Relaxed structures from a DFT study of one In atom on free-standing monolayer 1T-SnS2 with two S vacancies, one in each face and as close as they can be

They can include metastable forms and reference structures, such as a clean host or a free molecule. Learned potentials proposed many of the starting structures, and made any amorphous part.

A slab (InS30Sn16, net moment 1 μB), relaxed in r2SCAN+rVV10:
47
Lattice="14.6204 0 0 -7.3102 12.6617 0 0 0 17" pbc="T T F"
S 1.1 2.889 6.249
S 11.643 2.758 6.504
S -4.469 12.042 6.628
S 4.712 2.716 6.666
S -0.923 5.848 6.658
S 2.847 5.946 6.704
S 8.234 2.659 6.803
S 9.994 5.913 6.777
S -2.754 8.979 6.797
S 0.969 9.004 6.833
S -0.831 12.141 6.782
S 6.434 5.926 6.862
S 8.159 9.129 7.012
S 2.895 12.054 6.987
S 4.613 9.147 7.056
Sn -0.859 1.526 7.257
Sn 2.811 1.623 7.864
Sn 0.971 4.738 7.976
Sn -2.748 4.758 8.071
Sn 10.085 1.594 8.237
Sn 4.604 4.782 8.214
Sn -0.912 7.921 8.222
Sn -2.726 11.119 8.208
Sn 6.424 1.599 8.251
Sn 8.236 4.781 8.27
Sn 2.728 7.888 8.326
Sn -4.564 7.964 8.32
Sn 0.886 11.093 8.319
Sn 6.416 7.972 8.474
Sn -6.307 11.24 8.509
Sn 4.4 10.958 8.825
S -0.81 3.342 9.222
S 2.701 3.708 9.531
S 4.56 0.566 9.627
S 0.866 6.722 9.632
S 8.248 0.572 9.739
S 6.411 3.714 9.712
S 10.15 3.708 9.653
S -2.697 6.769 9.665
S -0.953 10.029 9.715
S 11.897 0.531 9.813
S 4.541 6.799 9.79
S 8.287 6.846 9.818
S -4.448 10.036 9.815
S 2.518 9.902 9.969
S 6.281 9.958 10.085
In -0.104 0.955 10.751

A slab (InS30Sn16, net moment 1 μB), relaxed in r2SCAN+rVV10:
47
Lattice="14.6204 0 0 -7.3102 12.6617 0 0 0 17" pbc="T T F"
S 1.058 2.875 6.218
S 11.622 2.713 6.458
S -4.49 12.023 6.505
S 4.666 2.693 6.6
S -0.955 5.838 6.582
S 8.194 2.634 6.726
S 2.804 5.926 6.656
S 9.981 5.856 6.716
S -2.783 8.95 6.702
S -0.867 12.12 6.69
S 6.393 5.896 6.805
S 0.938 8.98 6.758
S 8.123 9.019 6.875
S 2.852 12.028 6.916
S 4.589 9.137 7.011
Sn 13.726 1.528 7.33
Sn 2.762 1.626 7.813
Sn 0.911 4.718 7.937
Sn 11.874 4.711 8.035
Sn -0.945 7.891 8.138
Sn -2.743 11.085 8.112
Sn 6.382 1.578 8.172
Sn 10.039 1.573 8.159
Sn 8.208 4.747 8.206
Sn 4.559 4.761 8.16
Sn 10.042 7.911 8.231
Sn 0.845 11.068 8.237
Sn -6.283 11.182 8.201
Sn 2.685 7.863 8.27
Sn 6.386 7.937 8.414
Sn 4.336 10.928 8.774
S -0.864 3.382 9.212
S 4.523 0.523 9.54
S 2.671 3.686 9.479
S 6.373 3.686 9.644
S 10.102 3.671 9.596
S 0.824 6.713 9.576
S -2.731 6.759 9.598
S -0.997 10.004 9.63
S 8.203 0.544 9.66
S 11.882 0.491 9.744
S 4.509 6.785 9.736
S 8.261 6.825 9.745
S -4.511 10.025 9.67
S 2.45 9.878 9.907
S 6.18 9.909 10.091
In 7.134 12.576 10.782

A slab (InS30Sn16, net moment 1 μB), relaxed in r2SCAN+rVV10:
47
Lattice="14.6204 0 0 -7.3102 12.6617 0 0 0 17" pbc="T T F"
Sn 13.772 1.368 6.308
S 1.131 2.958 6.812
S 11.691 2.737 7.167
S 4.684 2.694 7.255
S -0.949 5.862 7.302
S 2.796 5.92 7.321
S -4.605 12.037 7.323
S 8.241 2.63 7.401
S 10.017 5.876 7.428
S -2.797 8.981 7.428
S 0.93 8.994 7.439
S -0.882 12.126 7.381
S 6.43 5.906 7.455
S 2.886 12.03 7.584
S 4.587 9.113 7.653
S 8.138 9.157 7.693
Sn 2.761 1.639 8.472
Sn 0.902 4.737 8.65
Sn 6.405 1.588 8.834
Sn -2.7 4.72 8.779
Sn 4.58 4.768 8.794
Sn -2.77 11.115 8.832
Sn 10.084 1.562 8.858
Sn 8.238 4.752 8.872
Sn -0.941 7.924 8.856
Sn 2.7 7.869 8.928
Sn 0.854 11.076 8.915
Sn 10.039 7.931 8.962
In 13.905 1.22 9.147
Sn 6.389 7.927 9.081
Sn -6.337 11.179 9.31
Sn 4.364 10.92 9.419
S -0.813 3.604 10.146
S 2.696 3.691 10.131
S 4.51 0.581 10.21
S 8.223 0.543 10.331
S 6.39 3.693 10.295
S 10.119 3.674 10.283
S -2.719 6.79 10.316
S 0.861 6.761 10.266
S -0.977 10.038 10.33
S 4.516 6.767 10.39
S 8.256 6.809 10.436
S 11.857 0.487 10.502
S -4.429 9.993 10.497
S 2.495 9.896 10.576
S 6.241 9.909 10.692

A slab (InS30Sn16, net moment 1 μB), relaxed in r2SCAN+rVV10:
47
Lattice="14.6204 0 0 -7.3102 12.6617 0 0 0 17" pbc="T T F"
Sn -0.936 3.711 6.064
S 0.889 2.674 7.525
S -4.377 12.072 7.611
S 11.98 2.557 7.712
S 8.17 8.897 7.692
S -0.909 5.696 7.758
S 2.745 5.748 7.812
S 6.383 5.714 7.836
S 10.071 5.726 7.802
S -2.723 8.914 7.79
S -0.835 12.094 7.849
S 8.198 2.569 7.854
S 0.913 8.935 7.874
S 4.522 8.99 7.898
S 2.834 11.946 7.947
S 4.5 2.527 7.973
Sn -6.431 11.16 8.906
In -0.691 1.436 9.209
Sn 10.018 7.904 9.197
Sn -2.769 11.068 9.208
Sn 10.073 1.468 9.342
Sn 0.965 4.654 9.285
Sn 4.582 4.669 9.335
Sn 8.236 4.684 9.277
Sn 11.888 4.653 9.296
Sn 2.711 7.802 9.308
Sn 6.392 7.869 9.283
Sn 6.412 1.538 9.353
Sn -0.941 7.95 9.356
Sn 0.878 11.027 9.36
Sn 2.711 1.413 9.514
Sn 4.401 10.853 9.652
S -4.734 10.126 10.566
S 12.11 0.396 10.718
S -0.84 3.565 10.675
S -2.774 6.796 10.698
S 0.864 6.755 10.729
S 8.266 6.818 10.705
S 4.677 0.406 10.833
S 8.271 0.45 10.831
S 6.446 3.657 10.801
S 10.108 3.656 10.756
S 2.738 3.777 10.824
S 4.559 6.801 10.756
S -1.003 10.009 10.788
S 6.399 9.952 10.753
S 2.577 9.859 10.936

A slab (S30Sn16), relaxed in r2SCAN+rVV10:
46
Lattice="14.6204 0 0 -7.3102 12.6617 0 0 0 17" pbc="T T F"
Sn -1.008 3.462 6.022
S 1.064 2.662 7.372
S 11.595 2.791 7.366
S 4.817 2.7 7.484
S -0.918 5.68 7.467
S -4.494 12.099 7.553
S 8.311 2.555 7.714
S 2.751 5.779 7.68
S 10.028 5.853 7.74
S -2.756 8.917 7.706
S 0.881 8.884 7.738
S -0.876 12.069 7.68
S 6.443 5.854 7.769
S 2.778 11.939 7.786
S 4.589 9.014 7.93
S 8.131 9.086 7.953
Sn 2.982 1.596 8.66
Sn 0.85 4.57 9.043
Sn 6.504 1.526 9.133
Sn 11.906 4.638 9.099
Sn 4.601 4.707 9.103
Sn -2.78 11.061 9.102
Sn 10.186 1.423 9.157
Sn 8.275 4.684 9.182
Sn 2.696 7.795 9.218
Sn -0.948 7.948 9.234
Sn 10.014 7.913 9.237
Sn 0.879 11.025 9.186
Sn 6.4 7.861 9.384
Sn 8.123 11.18 9.526
Sn 4.392 10.885 9.63
S 12.178 0.466 10.312
S 2.699 3.414 10.389
S -0.927 3.656 10.442
S 4.522 0.552 10.464
S 0.848 6.704 10.549
S 8.279 0.466 10.64
S 6.403 3.622 10.592
S 10.123 3.573 10.582
S -2.726 6.789 10.573
S -0.975 10.026 10.648
S 4.492 6.678 10.694
S 8.263 6.746 10.737
S -4.504 10.015 10.702
S 2.52 9.847 10.822
S 6.226 9.797 10.978
